Relaxed structures from a DFT study of the aqueous cleavage of the Si-N bond of Si(NH2)2F-NHSiH3 (a cluster model of silicon nitride) by OH⁻; no further explicit waters

They can include metastable forms and fragments. Learned potentials proposed many of the starting structures.

The reactants' complex (1 F, 9 H, 3 N, 1 O and 2 Si atoms, charge -1, singlet), relaxed in B3LYP-D4 in a continuum of water:
16
pbc="F F F"
N -1.111 -1.933 -0.914
Si -0.789 -0.256 -0.619
N -2.248 0.359 0.053
F -0.648 0.297 -2.179
N 0.564 0.248 0.191
Si 1.442 -0.348 1.482
O 1.466 2.629 -0.664
H -1.383 -2.497 -0.11
H -0.43 -2.453 -1.466
H -3.14 0.224 -0.42
H -2.232 1.248 0.548
H 1.127 1.715 -0.349
H 0.857 -0.09 2.845
H 2.81 0.26 1.553
H 1.678 -1.833 1.473
H 2.035 2.432 -1.423

The products' complex (1 F, 9 H, 3 N, 1 O and 2 Si atoms, charge -1, singlet), relaxed in B3LYP-D4 in a continuum of water:
16
pbc="F F F"
N -2.105 0.919 0.442
Si -1.681 -0.597 -0.281
N -0.696 -0.19 -1.626
F -3.184 -1.078 -0.812
N 1.704 -0.811 1.085
Si 2.168 0.689 0.39
O -1.053 -1.764 0.579
H -2.884 0.931 1.098
H -1.34 1.474 0.823
H -0.089 -0.883 -2.055
H -0.961 0.534 -2.289
H 2.394 -1.56 1.138
H 1.094 1.684 0.634
H 2.459 0.694 -1.074
H 3.415 1.148 1.062
H 0.762 -1.19 0.885

An intermediate (1 F, 9 H, 3 N, 1 O and 2 Si atoms, charge -1, singlet), relaxed in B3LYP-D4 in a continuum of water:
16
pbc="F F F"
N 0.095 -1.369 -1.657
Si 0.504 -0.402 -0.251
N 2.129 0.251 -0.144
F 0.05 1.059 -1.208
N -0.738 0.083 0.903
Si -1.748 1.459 0.793
O 0.901 -1.825 0.739
H -0.454 -0.95 -2.402
H -0.168 -2.342 -1.52
H 2.284 1.23 -0.367
H 2.72 -0.039 0.631
H -0.864 -0.514 1.717
H -1.035 2.768 0.808
H -2.636 1.457 1.994
H -2.654 1.485 -0.39
H 1.614 -2.351 0.353
